Relaxed structures from a DFT study of CH3CHOH adsorbed on Rh(111) precovered with 9.9 CO per nm²

They can include metastable forms and reference structures, such as a clean host or a free molecule. Learned potentials proposed many of the starting structures, and made any amorphous part.

A slab (C12H5O11Rh64), relaxed in rev-vdW-DF2 with the first 32 atoms held:
92
Lattice="10.7803 0 0 -5.3901 9.336 0 0 0 25" pbc="T T F"
Rh 0 1.556 6
Rh 2.695 1.556 6
Rh 5.39 1.556 6
Rh 8.085 1.556 6
Rh -1.347 3.89 6
Rh 1.347 3.89 6
Rh 4.043 3.89 6
Rh 6.738 3.89 6
Rh -2.695 6.224 6
Rh 0 6.224 6
Rh 2.695 6.224 6
Rh 5.39 6.224 6
Rh -4.043 8.558 6
Rh -1.348 8.558 6
Rh 1.348 8.558 6
Rh 4.043 8.558 6
Rh 1.347 0.778 8.2
Rh 4.043 0.778 8.2
Rh 6.738 0.778 8.2
Rh 9.433 0.778 8.2
Rh 0 3.112 8.2
Rh 2.695 3.112 8.2
Rh 5.39 3.112 8.2
Rh 8.085 3.112 8.2
Rh -1.347 5.446 8.2
Rh 1.347 5.446 8.2
Rh 4.043 5.446 8.2
Rh 6.738 5.446 8.2
Rh -2.695 7.78 8.2
Rh 0 7.78 8.2
Rh 2.695 7.78 8.2
Rh 5.39 7.78 8.2
Rh -0.002 0.004 10.363
Rh 5.379 0.005 10.376
Rh 8.081 -0.001 10.366
Rh -1.347 2.337 10.36
Rh 1.363 2.329 10.395
Rh 4.034 2.345 10.372
Rh 6.739 2.333 10.366
Rh -2.701 4.678 10.359
Rh 0.002 4.668 10.373
Rh 2.691 4.67 10.362
Rh 5.384 4.678 10.382
Rh -1.341 7.001 10.363
Rh 1.351 6.997 10.366
Rh 4.048 6.997 10.382
Rh 6.729 7.001 10.376
Rh -2.705 9.335 10.361
Rh 8.056 1.539 12.568
Rh -0.017 1.573 12.64
Rh -1.341 3.869 12.65
Rh 1.337 3.897 12.642
Rh 4.043 3.884 12.639
Rh -2.693 6.205 12.624
Rh 2.692 6.226 12.648
Rh -0.02 6.265 12.578
Rh -1.375 8.539 12.623
Rh -4.043 8.566 12.587
Rh 2.729 1.506 12.651
Rh 5.405 1.569 12.677
Rh 6.742 3.888 12.657
Rh 5.422 6.247 12.675
Rh 1.366 8.563 12.717
Rh 4.042 8.556 12.656
C 10.729 0.058 14.028
C 6.766 0.824 14.043
C -2.663 4.655 14.01
C 0.012 3.177 14.084
C 5.354 3.336 14.11
C 2.624 4.677 14.078
C -0.668 7.386 14.112
C 2.729 7.664 14.11
C 2.93 1.247 14.478
C 5.543 6.353 14.516
O 0.036 0.031 15.215
O 6.79 0.869 15.238
O -2.648 4.723 15.22
O 0.014 3.164 15.271
O 5.361 3.311 15.29
O 2.653 4.662 15.257
O -0.682 7.371 15.289
O 2.741 7.673 15.292
O 3.025 1.123 15.618
H 9.031 1.766 15.716
O 5.609 6.404 15.662
H 8.066 3.646 16.316
C 8.585 1.841 16.713
O 8.053 2.934 17.065
H 2.906 9.161 17.164
C 8.697 0.731 17.648
H 9.775 0.522 17.78
H 8.208 0.937 18.605

A slab (C12H5O11Rh64), relaxed in rev-vdW-DF2 with the first 32 atoms held:
92
Lattice="10.7803 0 0 -5.3901 9.336 0 0 0 25" pbc="T T F"
Rh 0 1.556 6
Rh 2.695 1.556 6
Rh 5.39 1.556 6
Rh 8.085 1.556 6
Rh -1.347 3.89 6
Rh 1.347 3.89 6
Rh 4.043 3.89 6
Rh 6.738 3.89 6
Rh -2.695 6.224 6
Rh 0 6.224 6
Rh 2.695 6.224 6
Rh 5.39 6.224 6
Rh -4.043 8.558 6
Rh -1.348 8.558 6
Rh 1.348 8.558 6
Rh 4.043 8.558 6
Rh 1.347 0.778 8.2
Rh 4.043 0.778 8.2
Rh 6.738 0.778 8.2
Rh 9.433 0.778 8.2
Rh 0 3.112 8.2
Rh 2.695 3.112 8.2
Rh 5.39 3.112 8.2
Rh 8.085 3.112 8.2
Rh -1.347 5.446 8.2
Rh 1.347 5.446 8.2
Rh 4.043 5.446 8.2
Rh 6.738 5.446 8.2
Rh -2.695 7.78 8.2
Rh 0 7.78 8.2
Rh 2.695 7.78 8.2
Rh 5.39 7.78 8.2
Rh 2.69 0.001 10.378
Rh 5.387 0.002 10.373
Rh 8.085 0 10.361
Rh 10.766 0.005 10.359
Rh -1.35 2.337 10.375
Rh 1.353 2.331 10.384
Rh 4.038 2.337 10.376
Rh 6.733 2.337 10.361
Rh -0.002 4.673 10.374
Rh 2.682 4.678 10.362
Rh 5.387 4.679 10.384
Rh 8.08 4.668 10.357
Rh -1.352 7.006 10.364
Rh 1.346 7.005 10.364
Rh 4.048 6.998 10.373
Rh 6.728 6.999 10.388
Rh 8.056 1.518 12.567
Rh 5.372 1.586 12.594
Rh 1.317 3.888 12.637
Rh 4.034 3.887 12.644
Rh 6.737 3.889 12.645
Rh -2.689 6.224 12.649
Rh 2.692 6.219 12.618
Rh 0.02 6.274 12.588
Rh -1.389 8.553 12.604
Rh 4.059 8.565 12.591
Rh 2.715 1.545 12.685
Rh -0.014 1.577 12.651
Rh -1.355 3.901 12.652
Rh 5.348 6.245 12.674
Rh -4.037 8.559 12.668
Rh 1.342 8.577 12.716
C 10.732 0.032 14.048
C 2.651 4.664 14.03
C -2.676 7.735 14.036
C -0.074 3.099 14.088
C 5.418 3.124 14.07
C 8.064 4.634 14.062
C 0.791 7.264 14.129
C 7.376 0.53 14.163
C 2.763 1.504 14.529
C 5.277 6.285 14.518
O 5.403 3.047 15.248
O 2.643 4.721 15.217
O -2.62 7.77 15.244
O 5.268 9.324 15.229
O 7.413 0.621 15.332
O -0.048 3.112 15.274
O 8.042 4.656 15.253
O 0.828 7.193 15.314
O 2.773 1.487 15.679
O 5.258 6.295 15.668
H -0.649 5.326 15.815
H -1.907 7.019 16.421
C -0.555 5.73 16.825
O -1.331 6.662 17.193
H 1.392 5.173 17.28
H 0.166 4.061 17.828
C 0.395 5.14 17.755
H 0.39 5.625 18.735

A slab (C12H5O11Rh64), relaxed in rev-vdW-DF2 with the first 32 atoms held:
92
Lattice="10.7803 0 0 -5.3901 9.336 0 0 0 25" pbc="T T F"
Rh 0 1.556 6
Rh 2.695 1.556 6
Rh 5.39 1.556 6
Rh 8.085 1.556 6
Rh -1.347 3.89 6
Rh 1.347 3.89 6
Rh 4.043 3.89 6
Rh 6.738 3.89 6
Rh -2.695 6.224 6
Rh 0 6.224 6
Rh 2.695 6.224 6
Rh 5.39 6.224 6
Rh -4.043 8.558 6
Rh -1.348 8.558 6
Rh 1.348 8.558 6
Rh 4.043 8.558 6
Rh 1.347 0.778 8.2
Rh 4.043 0.778 8.2
Rh 6.738 0.778 8.2
Rh 9.433 0.778 8.2
Rh 0 3.112 8.2
Rh 2.695 3.112 8.2
Rh 5.39 3.112 8.2
Rh 8.085 3.112 8.2
Rh -1.347 5.446 8.2
Rh 1.347 5.446 8.2
Rh 4.043 5.446 8.2
Rh 6.738 5.446 8.2
Rh -2.695 7.78 8.2
Rh 0 7.78 8.2
Rh 2.695 7.78 8.2
Rh 5.39 7.78 8.2
Rh 2.688 0.002 10.377
Rh 5.383 0.003 10.375
Rh 10.767 0.006 10.361
Rh 1.352 2.331 10.383
Rh 4.038 2.338 10.378
Rh 6.733 2.337 10.365
Rh 9.427 2.336 10.373
Rh -0.004 4.671 10.373
Rh 2.684 4.678 10.359
Rh 5.388 4.679 10.386
Rh 8.081 4.673 10.358
Rh -1.355 7.005 10.363
Rh 1.345 7.004 10.362
Rh 4.05 6.997 10.37
Rh 6.727 7 10.39
Rh 2.691 9.335 10.362
Rh 8.052 1.509 12.581
Rh -0.02 1.583 12.641
Rh 5.373 1.588 12.612
Rh -1.36 3.89 12.647
Rh 1.324 3.892 12.642
Rh 4.04 3.887 12.648
Rh 6.742 3.889 12.649
Rh 2.696 6.22 12.595
Rh 0.018 6.271 12.57
Rh -1.394 8.554 12.59
Rh 4.047 8.56 12.594
Rh 2.714 1.543 12.682
Rh -2.693 6.219 12.664
Rh 5.349 6.248 12.676
Rh -4.049 8.567 12.662
Rh 1.323 8.561 12.723
C 10.716 0.046 14.025
C -2.681 4.66 14.04
C 2.653 4.688 14.037
C 7.288 0.537 14.13
C 5.421 3.136 14.07
C -0.012 3.217 14.08
C -2.677 7.735 14.08
C 0.633 7.299 14.167
C 2.761 1.516 14.527
C 5.288 6.3 14.52
O 10.62 0.026 15.213
O 2.662 4.771 15.218
O 7.275 0.607 15.317
O 5.428 3.074 15.253
O 0 3.206 15.268
O -2.688 4.665 15.251
O 0.602 7.207 15.336
O -2.611 7.794 15.258
O 2.769 1.511 15.677
O 5.273 6.321 15.67
H 9.286 1.869 16.05
H 7.972 3.617 16.346
C 8.636 1.907 16.929
O 7.914 2.928 17.121
H 3.176 9.214 17.435
C 8.701 0.85 17.933
H 9.736 0.834 18.323
H 7.981 0.995 18.744

A slab (C12H5O11Rh64), relaxed in rev-vdW-DF2 with the first 32 atoms held:
92
Lattice="10.7803 0 0 -5.3901 9.336 0 0 0 25" pbc="T T F"
Rh 0 1.556 6
Rh 2.695 1.556 6
Rh 5.39 1.556 6
Rh 8.085 1.556 6
Rh -1.347 3.89 6
Rh 1.347 3.89 6
Rh 4.043 3.89 6
Rh 6.738 3.89 6
Rh -2.695 6.224 6
Rh 0 6.224 6
Rh 2.695 6.224 6
Rh 5.39 6.224 6
Rh -4.043 8.558 6
Rh -1.348 8.558 6
Rh 1.348 8.558 6
Rh 4.043 8.558 6
Rh 1.347 0.778 8.2
Rh 4.043 0.778 8.2
Rh 6.738 0.778 8.2
Rh 9.433 0.778 8.2
Rh 0 3.112 8.2
Rh 2.695 3.112 8.2
Rh 5.39 3.112 8.2
Rh 8.085 3.112 8.2
Rh -1.347 5.446 8.2
Rh 1.347 5.446 8.2
Rh 4.043 5.446 8.2
Rh 6.738 5.446 8.2
Rh -2.695 7.78 8.2
Rh 0 7.78 8.2
Rh 2.695 7.78 8.2
Rh 5.39 7.78 8.2
Rh -0.004 0.012 10.376
Rh 2.686 0.005 10.381
Rh 5.393 0.01 10.374
Rh 8.087 0.013 10.367
Rh 1.347 2.344 10.378
Rh 4.048 2.326 10.355
Rh 6.744 2.338 10.381
Rh 9.423 2.333 10.373
Rh -0.004 4.649 10.384
Rh 2.685 4.666 10.352
Rh 5.39 4.665 10.356
Rh 8.079 4.659 10.38
Rh -4.038 7.001 10.368
Rh -1.352 7.004 10.362
Rh 1.344 7.006 10.356
Rh 4.031 7.004 10.373
Rh 3.997 3.897 12.541
Rh 0.024 6.242 12.539
Rh 2.664 6.178 12.547
Rh 0.031 1.601 12.623
Rh 5.361 1.567 12.632
Rh 5.365 6.244 12.615
Rh 1.361 8.536 12.643
Rh 4.031 8.542 12.649
Rh 8.083 1.546 12.695
Rh 2.695 1.57 12.699
Rh -1.341 3.912 12.678
Rh 6.699 3.907 12.699
Rh 1.386 3.959 12.731
Rh -2.671 6.232 12.659
Rh -4.048 8.55 12.696
Rh -1.328 8.551 12.744
C 5.263 4.73 13.977
C 1.266 0.902 14.103
C 4.108 1.102 14.149
C 6.692 2.322 14.083
C -1.091 2.433 14.104
C 5.114 7.613 14.12
C -2.722 7.714 14.129
C 0.138 7.712 14.072
C 2.688 9.101 14.112
C -2.243 4.971 14.17
C 1.558 4.691 14.745
O 2.446 5.824 14.679
H 0.556 5.107 14.918
H 3.318 5.563 15.075
O 5.043 4.691 15.152
O 0.136 7.567 15.241
O 1.235 0.827 15.275
O 4.116 1.064 15.322
O 6.705 2.332 15.258
O -1.126 2.384 15.277
O -2.296 4.944 15.339
O 5.126 7.598 15.293
O -2.741 7.727 15.302
O 2.684 9.124 15.285
H 2.918 3.224 15.636
C 1.967 3.737 15.827
H 1.185 2.991 15.996
H 2.072 4.318 16.763
